Relaxed structures from a DFT study of interstitial H in amorphous In-Ga oxide (In:Ga = 1:5)

They can include metastable forms and reference structures, such as a clean host or a free molecule. Learned potentials proposed many of the starting structures, and made any amorphous part.

A periodic cell (Ga60HIn12O108, charge +1), relaxed in HSE06:
181
Lattice="12.9771 0 0 0 12.9771 0 0 0 12.9771" pbc="T T T"
Ga 7.957 1.973 0.035
O 6.491 3.173 0.11
O 4.186 4.408 0.098
O 11.25 5.263 0.136
Ga 11.414 7.152 0.126
Ga 5.303 10.265 0.127
Ga 8.507 9.293 0.227
O 12.361 10.034 0.176
O 11.958 2.415 0.294
Ga 12.843 4.095 0.37
Ga 1.743 7.667 0.38
In 10.891 11.455 0.435
O 1.569 3.18 0.644
Ga 4.888 6.031 0.606
O 2.192 12.633 0.618
O 4.941 12.052 0.7
O 8.42 5.667 0.766
O 9.447 2.713 0.961
Ga 2.519 4.809 0.975
O 3.172 6.653 0.964
Ga 9.814 4.506 1.114
O 10.135 8.003 1.1
O 4.022 1.602 1.162
O 12.906 7.558 1.345
In 7.638 12.07 1.272
O 7.603 8.119 1.458
Ga 5.602 2.453 1.557
O 1.871 9.208 1.552
O 4.826 9.255 1.636
O 9.187 10.542 1.585
O 7.029 1.147 1.709
Ga 10.969 1.689 1.694
Ga 0.047 9.639 1.918
Ga 2.494 2.3 1.96
O 10.799 12.844 2.029
Ga 9.008 6.919 2.115
O 12.87 4.708 2.197
O 5.6 6.312 2.267
Ga 6.063 8.126 2.381
O 0.317 11.506 2.406
Ga 1.865 12.385 2.391
O 3.107 3.949 2.597
Ga 3.288 9.597 2.599
Ga 4.915 12.317 2.573
O 9.853 5.299 2.82
Ga 0.07 6.444 2.84
O 6.185 3.49 2.933
O 6.54 11.485 2.929
O 3.328 11.415 3.022
O 11.443 10.05 3.086
O 1.821 1.102 3.233
Ga 9.648 9.632 3.165
O 11.675 2.169 3.311
O 1.874 6.257 3.288
Ga 11.78 11.942 3.483
O 5.038 0.786 3.675
Ga 5.867 5.112 3.678
O 9.151 7.923 3.708
In 7.138 1.817 3.872
O 9.028 2.53 3.873
O 0.682 8.613 3.993
In 12.395 3.954 4.109
O 6.319 8.481 4.119
O 3.588 8.606 4.122
Ga 2.659 4.806 4.218
O 12.223 6.066 4.449
O 7.402 5.815 4.502
Ga 2.108 7.596 4.543
O 8.851 10.588 4.548
In 9.185 4.593 4.712
Ga 7.209 11.435 4.665
Ga 10.428 1.714 4.775
O 1.372 3.562 4.789
O 4.412 5.128 4.789
O 10.876 12.897 4.815
Ga 7.739 7.61 4.921
Ga 1.513 1.72 5.044
O 12.886 11.444 5.043
O 7.568 0.21 5.143
Ga 12.853 9.642 5.268
Ga 4.976 9.04 5.384
Ga 4.763 1.087 5.462
O 5.901 2.517 5.53
O 10.932 3.46 5.53
O 5.833 10.697 5.589
O 2.342 6.328 5.853
O 11.388 8.684 5.938
O 3.019 1.414 6.015
Ga 11.629 6.843 6.024
O 0.083 1.226 6.071
Ga 11.96 12.46 6.337
O 8.391 3.656 6.354
O 8.108 8.494 6.444
O 10.098 5.936 6.462
O 3.662 9.935 6.503
In 9.373 10.065 6.534
O 5.473 7.667 6.561
O 9.888 1.339 6.715
In 4.406 5.944 6.738
O 4.991 0.047 6.937
Ga 8.239 0.532 6.866
O 0.808 9.576 6.908
Ga 6.764 3.179 6.99
O 11.002 11.032 7.165
Ga 4.779 11.248 7.17
Ga 10.053 3.118 7.268
O 8.201 11.751 7.322
O 12.837 6.522 7.419
O 5.771 4.561 7.731
Ga 1.651 6.108 7.704
Ga 2.447 9.303 7.664
Ga 3.28 0.912 7.864
Ga 0.043 1.605 7.947
O 3.067 4.824 7.908
O 7.291 1.682 8.019
In 6.837 8.364 8.14
In 12.078 9.553 8.12
O 12.489 12.816 8.141
O 11.812 2.988 8.217
O 2.687 7.557 8.194
Ga 9.728 5.987 8.29
O 3.016 12.142 8.322
O 5.824 10.358 8.424
O 1.753 1.912 8.581
O 8.1 6.682 8.587
O 4.513 1.994 8.722
O 9.229 4.036 8.707
O 10.736 7.961 8.72
Ga 7.394 11.167 8.867
O 8.405 9.65 9.038
Ga 4.039 3.74 9.052
Ga 12.305 6.941 9.314
In 6.712 5.462 9.434
O 11.136 5.549 9.545
O 5.678 7.283 9.514
O 2.699 9.702 9.458
O 1.036 6.091 9.646
O 0.292 8.552 9.553
Ga 11.839 3.881 9.846
In 6.3 1.347 9.862
Ga 2.505 11.454 9.918
Ga 12.093 12.341 9.913
Ga 2.078 7.972 10.062
O 11.605 10.47 10.078
O 7.415 12.449 10.159
O 5.518 3.96 10.252
O 12.833 1.213 10.369
In 9.844 8.981 10.401
O 10.466 0.165 10.549
Ga 1.539 2.277 10.452
Ga 8.949 3.537 10.467
O 2.917 3.679 10.599
O 0.845 11.574 10.772
O 0.375 3.76 10.906
O 10.63 3.062 10.99
O 8.102 5.107 10.99
Ga 1.859 5.173 11.003
O 3.223 6.766 10.977
O 7.927 2.144 11.064
Ga 4.835 7.707 11.057
O 3.81 11.813 11.186
Ga 8.943 12.354 11.198
Ga 12.774 9.445 11.338
H 4.194 10.899 11.264
O 2.265 0.984 11.526
O 11.53 7.938 11.455
O 5.036 1.429 11.568
Ga 11.476 1.5 11.625
O 4.634 9.389 11.693
O 8.496 8.081 11.759
O 1.384 8.533 11.81
Ga 5.03 3.273 11.874
O 9.54 10.665 11.887
Ga 7.819 6.441 12.216
Ga 0.972 12.804 12.212
O 5.941 6.725 12.281
Ga 3.82 0.302 12.538
O 12.155 12.896 12.555
O 1.182 5.565 12.738
O 8.705 0.205 12.845
O 7.08 10.514 12.972

A periodic cell (Ga60HIn12O108, charge +1), relaxed in r2SCAN:
181
Lattice="12.9771 0 0 0 12.9771 0 0 0 12.9771" pbc="T T T"
Ga 7.929 1.987 0.055
O 6.477 3.214 0.063
O 4.176 4.318 0.146
O 11.251 5.299 0.148
Ga 11.436 7.22 0.145
Ga 8.33 9.311 0.13
O 12.338 10.011 0.136
O 11.979 2.385 0.288
Ga 2.802 8.178 0.264
Ga 12.837 4.086 0.412
In 10.808 11.393 0.476
O 1.558 3.132 0.621
Ga 5.049 5.846 0.669
O 2.173 12.708 0.676
O 8.375 5.654 0.756
O 9.449 2.738 0.936
Ga 2.48 4.842 0.929
O 3.335 6.593 0.909
O 9.979 8.046 0.894
O 5.028 12.171 0.877
Ga 9.814 4.541 1.121
O 4.008 1.645 1.159
In 7.344 12.059 1.172
O 7.479 8.133 1.366
Ga 5.573 2.526 1.525
O 12.653 7.673 1.536
O 1.979 9.287 1.533
O 8.987 10.574 1.509
O 6.993 1.215 1.713
Ga 10.942 1.699 1.681
O 4.724 9.422 1.66
Ga 0.042 9.551 1.884
Ga 2.48 2.321 1.957
Ga 8.944 6.981 2.031
O 10.797 12.858 2.002
O 12.869 4.688 2.224
O 5.643 6.355 2.306
Ga 5.96 8.236 2.327
O 0.319 11.438 2.406
Ga 1.811 12.415 2.43
O 3.064 4 2.579
Ga 4.883 12.341 2.724
O 9.844 5.383 2.803
Ga 0.04 6.441 2.813
Ga 3.262 9.718 2.761
O 6.152 3.559 2.918
O 11.32 10.117 2.938
O 6.515 11.504 3.016
Ga 9.532 9.72 3.104
O 1.797 1.137 3.244
O 1.866 6.315 3.239
O 3.267 11.511 3.19
O 11.652 2.194 3.292
Ga 11.746 11.93 3.439
O 9.093 7.984 3.618
O 5.003 0.859 3.738
Ga 5.856 5.16 3.727
O 8.993 2.582 3.846
In 7.09 1.861 3.856
O 0.742 8.762 3.982
O 6.282 8.528 4.086
In 12.427 3.946 4.15
Ga 2.644 4.858 4.2
O 3.581 8.614 4.19
O 7.391 5.84 4.548
O 12.278 6.079 4.487
Ga 2.069 7.612 4.536
O 8.85 10.613 4.58
Ga 10.393 1.738 4.72
In 9.184 4.643 4.692
Ga 7.224 11.476 4.723
O 1.412 3.584 4.834
O 4.387 5.185 4.812
O 10.795 12.906 4.754
Ga 7.713 7.65 4.861
Ga 1.554 1.732 5.036
O 12.825 11.487 5.038
O 7.529 0.273 5.162
Ga 12.914 9.7 5.314
Ga 4.991 9.065 5.412
Ga 4.763 1.106 5.535
O 10.907 3.478 5.512
O 5.856 2.572 5.551
O 5.877 10.698 5.676
O 2.266 6.306 5.826
O 0.04 1.301 5.963
Ga 11.649 6.865 6.044
O 11.443 8.723 5.966
O 2.991 1.306 6.071
O 8.383 3.687 6.347
Ga 11.833 12.505 6.286
O 8.115 8.458 6.417
O 10.107 5.962 6.469
O 3.673 9.974 6.54
O 5.464 7.682 6.58
In 9.374 10.037 6.569
O 9.899 1.333 6.698
In 4.336 5.989 6.779
Ga 8.225 0.571 6.869
O 5.004 0.038 6.999
Ga 6.753 3.221 6.988
O 0.871 9.664 6.961
Ga 10.049 3.12 7.232
O 10.973 11.068 7.21
Ga 4.818 11.233 7.261
O 8.177 11.78 7.293
O 12.795 6.579 7.481
O 5.729 4.587 7.74
Ga 1.563 6.077 7.667
Ga 2.503 9.322 7.73
Ga 0.074 1.672 7.803
Ga 3.308 0.808 7.939
O 2.993 4.808 7.933
O 7.303 1.733 8.025
O 12.401 12.93 8.037
O 2.673 7.507 8.12
In 6.855 8.342 8.133
In 12.12 9.583 8.127
O 11.832 3.018 8.153
Ga 9.744 5.938 8.294
O 1.757 1.821 8.549
O 5.848 10.305 8.499
O 8.138 6.688 8.622
O 3.236 12.058 8.606
O 4.51 1.988 8.71
O 9.264 4.011 8.701
O 10.784 8.039 8.779
Ga 7.414 11.174 8.848
O 8.472 9.673 8.935
Ga 4.037 3.732 9.036
In 6.755 5.418 9.439
Ga 12.257 7.033 9.549
O 5.666 7.242 9.508
O 2.937 9.537 9.541
O 11.133 5.566 9.573
O 0.38 8.642 9.63
O 0.993 6.131 9.711
Ga 11.826 12.486 9.731
Ga 11.848 3.885 9.789
In 6.29 1.368 9.858
Ga 2.119 7.824 9.974
O 11.677 10.638 10.031
O 7.36 12.45 10.139
O 5.536 3.921 10.235
Ga 2.903 11.258 10.227
O 12.836 1.036 10.387
Ga 1.571 2.129 10.417
In 9.811 8.996 10.405
O 10.32 0.267 10.518
Ga 8.998 3.471 10.467
O 2.964 3.568 10.636
O 0.432 3.639 10.724
O 3.183 6.59 10.938
O 10.697 3.035 10.969
Ga 1.812 5.048 10.994
O 8.194 5.064 10.958
O 7.948 2.107 11.068
Ga 4.822 7.44 11.078
O 1.21 11.13 11.133
Ga 8.855 12.386 11.217
Ga 12.807 9.635 11.294
O 2.296 0.758 11.407
O 11.632 7.942 11.407
O 5.028 1.392 11.575
O 8.356 8.09 11.634
O 4.05 11.572 11.636
Ga 11.508 1.461 11.654
H 1.926 9.547 11.748
Ga 4.95 3.237 11.839
O 9.473 10.657 11.827
O 1.583 8.634 11.876
Ga 7.87 6.402 12.162
O 5.98 6.474 12.21
O 4.263 8.825 12.177
Ga 0.967 12.646 12.214
O 12.12 12.786 12.507
Ga 3.834 0.289 12.611
O 1.12 5.434 12.699
Ga 5.017 10.454 12.842
O 6.853 10.482 12.78
O 8.611 0.178 12.873

A periodic cell (Ga60HIn12O108, charge +1), relaxed in HSE06:
181
Lattice="12.9771 0 0 0 12.9771 0 0 0 12.9771" pbc="T T T"
Ga 7.933 1.974 0.064
O 6.483 3.191 0.088
O 4.178 4.323 0.118
O 11.238 5.329 0.172
Ga 11.406 7.253 0.175
Ga 8.329 9.298 0.157
O 12.36 10.073 0.163
O 11.962 2.421 0.278
Ga 2.782 8.19 0.266
Ga 12.827 4.112 0.419
In 10.81 11.418 0.451
O 1.541 3.134 0.633
O 8.373 5.656 0.747
Ga 5.019 5.857 0.664
O 2.185 12.712 0.695
O 9.448 2.737 0.934
Ga 2.48 4.823 0.887
O 3.308 6.59 0.889
O 5.037 12.172 0.886
O 9.961 8.061 0.959
Ga 9.805 4.543 1.12
O 4.01 1.654 1.152
In 7.348 12.043 1.175
O 7.468 8.127 1.392
Ga 5.585 2.493 1.546
O 8.998 10.577 1.503
O 12.644 7.696 1.552
O 1.975 9.275 1.563
O 7.002 1.196 1.73
Ga 10.953 1.702 1.668
O 4.722 9.417 1.676
Ga 0.039 9.573 1.888
Ga 2.483 2.326 1.951
Ga 8.92 6.967 2.049
O 10.824 12.862 1.982
O 12.869 4.714 2.223
O 5.625 6.346 2.3
Ga 5.948 8.228 2.342
O 0.341 11.444 2.438
Ga 1.829 12.422 2.449
O 3.064 4.008 2.553
Ga 4.898 12.325 2.731
O 9.803 5.365 2.808
Ga 0.051 6.462 2.82
Ga 3.263 9.715 2.775
O 6.155 3.529 2.932
O 11.332 10.12 2.938
O 6.53 11.499 3.018
Ga 9.55 9.697 3.083
O 1.815 1.147 3.249
O 3.28 11.508 3.192
O 11.64 2.221 3.273
O 1.868 6.322 3.259
Ga 11.756 11.924 3.436
O 9.083 7.976 3.628
O 5.014 0.842 3.745
Ga 5.869 5.144 3.705
In 7.095 1.83 3.868
O 8.979 2.571 3.863
O 0.749 8.744 4.044
In 12.426 3.959 4.136
O 6.269 8.494 4.103
Ga 2.65 4.853 4.174
O 3.583 8.62 4.205
O 7.39 5.828 4.545
O 12.264 6.078 4.474
Ga 2.085 7.607 4.558
O 8.863 10.589 4.563
Ga 10.4 1.742 4.702
In 9.176 4.622 4.692
Ga 7.239 11.447 4.723
O 10.822 12.922 4.733
O 1.409 3.589 4.805
O 4.398 5.147 4.785
Ga 7.712 7.638 4.869
Ga 1.563 1.744 5.041
O 12.816 11.479 5.046
O 7.538 0.242 5.166
Ga 12.905 9.7 5.347
Ga 4.99 9.047 5.431
Ga 4.763 1.109 5.536
O 10.915 3.468 5.497
O 5.888 2.545 5.561
O 5.878 10.681 5.664
O 2.315 6.295 5.83
O 11.41 8.727 5.928
O 0.064 1.295 5.973
Ga 11.626 6.883 6.013
O 3.002 1.336 6.077
Ga 11.836 12.513 6.278
O 8.411 3.684 6.362
O 10.104 5.956 6.45
O 8.108 8.462 6.42
O 3.675 9.976 6.55
In 9.426 9.989 6.522
O 5.457 7.665 6.601
O 9.901 1.311 6.681
In 4.397 5.928 6.736
Ga 8.24 0.529 6.869
O 4.982 0.027 6.989
Ga 6.786 3.194 6.996
O 0.848 9.698 7.002
Ga 10.069 3.083 7.219
O 10.973 11.069 7.184
Ga 4.838 11.225 7.247
O 8.21 11.738 7.292
O 12.828 6.589 7.414
Ga 1.618 6.082 7.648
O 5.785 4.576 7.727
Ga 2.496 9.35 7.739
Ga 0.079 1.665 7.811
Ga 3.313 0.805 7.944
O 3.051 4.818 7.922
O 7.312 1.693 8.022
O 12.375 12.937 8.038
O 11.832 3.013 8.142
O 2.647 7.545 8.123
In 6.864 8.338 8.14
In 12.137 9.688 8.197
Ga 9.687 5.85 8.252
O 5.865 10.305 8.48
O 1.759 1.813 8.553
O 8.125 6.658 8.599
O 3.231 12.069 8.627
O 4.524 1.981 8.718
O 9.278 3.969 8.699
O 10.823 8.126 8.755
Ga 7.441 11.146 8.845
O 8.452 9.632 8.995
Ga 4.013 3.711 9.058
Ga 12.292 7.01 9.297
In 6.718 5.435 9.441
O 11.129 5.591 9.493
O 5.688 7.269 9.541
O 2.913 9.555 9.548
O 0.999 6.095 9.627
O 0.356 8.605 9.655
Ga 11.824 12.53 9.749
Ga 11.822 3.9 9.769
In 6.293 1.332 9.853
Ga 2.099 7.843 9.966
O 11.729 10.695 10.058
O 7.38 12.439 10.121
O 5.493 3.962 10.245
Ga 2.903 11.267 10.244
O 12.816 1.079 10.359
Ga 1.552 2.134 10.419
In 9.816 8.954 10.427
O 10.316 0.29 10.543
Ga 8.975 3.47 10.469
O 2.913 3.574 10.608
O 0.398 3.646 10.706
O 8.165 5.068 10.939
O 3.151 6.62 10.928
O 10.678 3.063 10.963
Ga 1.77 5.048 10.958
O 7.917 2.119 11.07
Ga 4.796 7.451 11.084
O 1.236 11.12 11.172
Ga 8.86 12.378 11.217
Ga 12.778 9.609 11.328
O 2.271 0.772 11.43
O 11.558 8.045 11.481
O 5.025 1.399 11.561
Ga 11.517 1.499 11.646
O 4.062 11.585 11.644
O 8.372 8.077 11.673
H 1.879 9.58 11.762
O 9.488 10.669 11.823
Ga 5 3.235 11.853
O 1.566 8.656 11.892
Ga 7.846 6.394 12.161
O 5.96 6.489 12.218
O 4.252 8.834 12.194
Ga 0.978 12.628 12.245
O 12.135 12.823 12.496
Ga 3.833 0.297 12.611
O 1.114 5.418 12.674
Ga 5.018 10.459 12.85
O 6.854 10.47 12.8
O 8.581 0.172 12.867

A periodic cell (Ga60HIn12O108, charge -1), relaxed in r2SCAN:
181
Lattice="12.9771 0 0 0 12.9771 0 0 0 12.9771" pbc="T T T"
O 6.497 3.169 0.003
Ga 7.933 1.944 0.1
Ga 11.471 7.192 0.145
Ga 2.658 8.209 0.109
Ga 8.421 9.232 0.128
O 4.206 4.311 0.228
O 11.273 5.263 0.181
O 12.429 10.034 0.157
O 12.019 2.364 0.305
Ga 12.857 4.064 0.43
In 10.802 11.361 0.407
O 1.592 3.125 0.648
Ga 4.983 5.928 0.673
O 2.176 12.698 0.684
O 8.368 5.596 0.781
O 3.27 6.637 0.844
O 5.074 12.179 0.837
O 9.473 2.7 0.94
O 10.005 7.96 0.918
Ga 2.471 4.861 0.963
Ga 9.825 4.511 1.125
In 7.37 11.982 1.112
O 4.026 1.616 1.229
O 7.506 8.074 1.365
Ga 5.582 2.557 1.488
O 12.677 7.664 1.538
O 1.996 9.298 1.496
O 4.785 9.46 1.645
O 8.962 10.567 1.606
O 6.994 1.209 1.717
Ga 10.967 1.662 1.676
Ga 0.071 9.553 1.889
Ga 2.506 2.333 1.998
O 10.82 12.824 1.972
Ga 8.959 6.945 2.056
O 12.916 4.666 2.237
O 5.569 6.401 2.324
Ga 5.997 8.265 2.321
O 0.332 11.441 2.438
Ga 1.82 12.418 2.441
O 3.059 4.02 2.62
Ga 3.297 9.72 2.697
Ga 4.899 12.376 2.671
O 9.865 5.35 2.813
Ga 0.064 6.43 2.803
O 6.146 3.578 2.899
O 11.336 10.096 2.997
O 6.52 11.532 3.001
O 1.889 6.328 3.231
Ga 9.537 9.735 3.17
O 3.297 11.516 3.151
O 1.783 1.142 3.259
O 11.62 2.191 3.3
Ga 11.744 11.917 3.44
O 9.104 7.977 3.632
Ga 5.827 5.176 3.715
O 5.005 0.842 3.762
In 7.055 1.851 3.851
O 8.954 2.581 3.869
O 0.759 8.785 3.956
O 6.297 8.574 4.083
In 12.413 3.936 4.156
Ga 2.634 4.88 4.245
O 3.592 8.674 4.186
O 7.382 5.862 4.495
O 12.282 6.062 4.457
Ga 2.092 7.646 4.509
O 8.837 10.618 4.648
Ga 10.354 1.737 4.741
In 9.171 4.66 4.693
Ga 7.214 11.488 4.7
O 4.388 5.199 4.842
O 10.787 12.909 4.754
O 1.401 3.581 4.856
Ga 7.712 7.665 4.862
O 12.829 11.496 5.048
Ga 1.523 1.724 5.057
O 7.498 0.275 5.196
Ga 12.921 9.702 5.306
Ga 5.003 9.106 5.422
O 5.813 2.576 5.535
O 10.884 3.482 5.514
Ga 4.756 1.075 5.558
O 5.932 10.703 5.734
O 2.261 6.34 5.804
O 0.013 1.295 5.99
Ga 11.675 6.848 6.019
O 11.503 8.692 5.977
O 2.963 1.234 6.054
O 8.347 3.763 6.348
Ga 11.812 12.479 6.294
O 8.122 8.428 6.426
O 10.115 5.975 6.455
O 5.476 7.703 6.567
O 3.732 9.987 6.611
O 9.831 1.372 6.692
In 9.24 10.103 6.696
In 4.291 6.063 6.807
Ga 8.158 0.599 6.915
Ga 6.711 3.276 6.946
O 0.893 9.678 6.948
O 4.991 0.028 7.033
Ga 10.008 3.156 7.239
O 10.962 11.02 7.172
O 12.777 6.492 7.445
Ga 4.905 11.22 7.368
O 8.164 11.849 7.456
O 5.672 4.615 7.735
Ga 1.532 6.093 7.694
Ga 2.506 9.309 7.74
Ga 0.018 1.644 7.845
Ga 3.245 0.76 7.923
O 2.941 4.81 7.897
O 7.253 1.825 8.008
O 2.686 7.491 8.119
In 12.1 9.547 8.108
O 12.33 12.912 8.058
O 11.801 3.015 8.158
In 6.86 8.34 8.154
Ga 9.813 6.077 8.295
O 1.724 1.798 8.535
O 4.396 2.046 8.597
O 8.133 6.652 8.594
O 5.944 10.307 8.592
O 9.256 4.016 8.716
O 3.254 12.046 8.665
O 10.762 7.969 8.795
O 8.494 9.591 8.88
Ga 4 3.78 9
Ga 7.517 11.206 9.091
In 6.788 5.374 9.417
O 5.671 7.187 9.489
O 2.949 9.505 9.543
O 11.138 5.568 9.586
O 0.36 8.643 9.554
O 0.976 6.137 9.718
Ga 12.244 7.052 9.699
In 6.07 1.488 9.767
Ga 11.86 3.902 9.779
Ga 11.805 12.459 9.789
Ga 2.093 7.836 10.048
O 11.684 10.615 10.05
O 6.92 12.648 10.118
O 5.559 3.829 10.191
H 8.925 11.501 10.18
Ga 2.884 11.194 10.27
O 12.855 1.064 10.36
Ga 1.573 2.12 10.406
In 9.836 9.011 10.438
O 10.372 0.456 10.501
Ga 9.029 3.435 10.457
O 2.993 3.587 10.643
O 0.462 3.646 10.687
O 3.228 6.507 10.867
Ga 8.625 12.96 10.921
O 8.031 1.981 11.025
O 10.732 3.122 11.031
O 8.134 4.956 10.993
Ga 1.819 5.065 10.995
Ga 4.826 7.413 11.057
O 1.175 11.197 11.069
Ga 0.031 9.617 11.341
O 2.28 0.789 11.446
O 11.657 7.877 11.411
O 4.923 1.453 11.581
Ga 11.545 1.506 11.639
O 8.345 7.976 11.602
O 4.027 11.55 11.663
Ga 4.885 3.279 11.832
O 1.436 8.38 11.783
O 9.634 10.265 12.077
Ga 7.857 6.332 12.177
O 5.961 6.426 12.204
O 4.252 8.79 12.15
Ga 0.967 12.645 12.221
O 12.116 12.789 12.464
Ga 3.831 0.281 12.612
O 1.113 5.393 12.703
O 8.579 0.144 12.792
Ga 5.035 10.414 12.81
O 6.87 10.387 12.769

A periodic cell (Ga60HIn12O108, charge -1), relaxed in HSE06:
181
Lattice="12.9771 0 0 0 12.9771 0 0 0 12.9771" pbc="T T T"
O 6.496 3.153 0.014
Ga 7.937 1.942 0.108
Ga 2.655 8.207 0.109
Ga 8.427 9.231 0.139
O 4.205 4.319 0.198
O 11.269 5.266 0.21
Ga 11.464 7.191 0.166
O 12.432 10.038 0.157
O 12.002 2.379 0.298
Ga 12.85 4.067 0.447
In 10.815 11.359 0.409
O 1.58 3.116 0.653
Ga 4.967 5.933 0.669
O 2.166 12.723 0.672
O 8.375 5.604 0.768
O 3.253 6.626 0.837
O 5.077 12.183 0.834
O 9.471 2.699 0.948
Ga 2.474 4.839 0.929
O 10.004 7.962 0.936
Ga 9.815 4.511 1.135
In 7.369 11.972 1.11
O 4.031 1.623 1.217
O 7.509 8.079 1.379
Ga 5.592 2.537 1.5
O 1.997 9.285 1.508
O 12.673 7.666 1.556
O 8.96 10.573 1.608
O 6.999 1.206 1.731
Ga 10.974 1.656 1.671
O 4.788 9.456 1.651
Ga 0.073 9.556 1.884
Ga 2.511 2.328 1.986
O 10.832 12.821 1.971
Ga 8.953 6.947 2.059
O 12.924 4.671 2.245
O 5.566 6.4 2.315
Ga 5.997 8.263 2.328
Ga 1.822 12.42 2.422
O 0.344 11.431 2.455
O 3.059 4.019 2.594
Ga 3.301 9.721 2.698
Ga 4.904 12.377 2.665
O 9.829 5.348 2.819
Ga 0.075 6.432 2.814
O 6.144 3.568 2.904
O 11.331 10.101 2.98
O 6.522 11.536 2.995
O 3.299 11.52 3.125
O 1.795 1.14 3.248
O 1.893 6.328 3.25
Ga 9.537 9.738 3.168
O 11.604 2.208 3.291
Ga 11.746 11.907 3.441
O 9.097 7.986 3.633
Ga 5.84 5.176 3.7
O 5.012 0.835 3.762
In 7.058 1.844 3.854
O 8.942 2.582 3.889
O 0.772 8.774 3.992
O 6.289 8.553 4.092
In 12.419 3.933 4.153
Ga 2.645 4.872 4.219
O 3.595 8.688 4.191
O 12.274 6.047 4.448
O 7.384 5.864 4.495
Ga 2.112 7.645 4.519
Ga 10.354 1.742 4.737
In 9.168 4.656 4.697
O 8.831 10.616 4.651
Ga 7.207 11.483 4.693
O 1.409 3.581 4.828
O 4.396 5.178 4.821
O 10.801 12.918 4.751
Ga 7.717 7.667 4.864
Ga 1.54 1.727 5.043
O 12.809 11.476 5.053
O 7.489 0.266 5.196
Ga 12.941 9.691 5.337
Ga 5.003 9.095 5.434
O 5.832 2.564 5.536
O 10.886 3.484 5.503
Ga 4.762 1.077 5.554
O 5.925 10.698 5.722
O 2.303 6.352 5.815
O 0.038 1.291 5.97
O 2.975 1.251 6.048
Ga 11.692 6.825 6.021
O 11.54 8.666 6.003
Ga 11.797 12.454 6.291
O 8.352 3.779 6.355
O 8.107 8.446 6.426
O 10.122 5.977 6.46
O 5.461 7.695 6.586
O 3.734 9.98 6.623
O 9.812 1.383 6.675
In 9.218 10.119 6.703
In 4.31 6.032 6.775
Ga 8.151 0.601 6.909
Ga 6.722 3.277 6.942
O 4.976 0.02 7.02
O 0.888 9.716 6.986
Ga 10.011 3.158 7.23
O 10.958 10.991 7.166
O 12.795 6.44 7.423
Ga 4.909 11.215 7.359
O 8.171 11.857 7.465
O 5.688 4.614 7.729
Ga 1.549 6.106 7.694
Ga 0.017 1.645 7.808
Ga 2.502 9.326 7.758
Ga 3.248 0.756 7.915
O 2.967 4.834 7.906
O 7.245 1.824 8.002
O 12.281 12.937 8.04
O 11.801 3.006 8.141
O 2.658 7.516 8.143
In 12.089 9.528 8.119
In 6.865 8.338 8.159
Ga 9.816 6.079 8.295
O 1.713 1.774 8.522
O 4.392 2.042 8.599
O 8.13 6.642 8.579
O 5.956 10.308 8.576
O 9.275 4.01 8.715
O 3.256 12.053 8.67
O 10.762 7.969 8.826
O 8.492 9.593 8.89
Ga 3.998 3.776 9.005
Ga 7.518 11.207 9.093
In 6.78 5.385 9.41
O 5.699 7.202 9.517
O 11.142 5.567 9.578
O 0.339 8.645 9.577
O 2.935 9.519 9.558
O 0.964 6.15 9.728
In 6.065 1.488 9.758
Ga 11.852 3.898 9.754
Ga 12.232 7.054 9.752
Ga 11.79 12.466 9.773
O 11.692 10.63 10.044
Ga 2.08 7.843 10.052
O 6.927 12.663 10.098
O 5.555 3.836 10.186
H 8.919 11.496 10.205
Ga 2.885 11.206 10.275
O 12.861 1.028 10.378
Ga 1.572 2.117 10.384
In 9.828 9.017 10.45
O 10.37 0.45 10.515
Ga 9.029 3.442 10.454
O 0.46 3.634 10.64
O 2.978 3.591 10.62
O 3.22 6.52 10.867
Ga 8.617 12.973 10.924
O 8.033 1.991 11.027
O 10.734 3.116 11.012
O 8.121 4.963 10.978
Ga 1.807 5.058 10.975
Ga 4.817 7.415 11.063
O 1.182 11.209 11.079
Ga 0.042 9.637 11.341
O 2.284 0.802 11.437
O 11.644 7.867 11.435
O 4.926 1.458 11.567
Ga 11.547 1.506 11.635
O 8.359 7.976 11.617
O 4.03 11.553 11.668
Ga 4.914 3.276 11.834
O 1.433 8.391 11.788
O 9.645 10.261 12.091
Ga 7.849 6.334 12.171
O 5.956 6.44 12.215
O 4.249 8.792 12.161
Ga 0.958 12.671 12.202
O 12.115 12.806 12.494
Ga 3.831 0.285 12.601
O 1.109 5.365 12.685
O 8.546 0.147 12.791
Ga 5.036 10.415 12.813
O 6.869 10.383 12.779
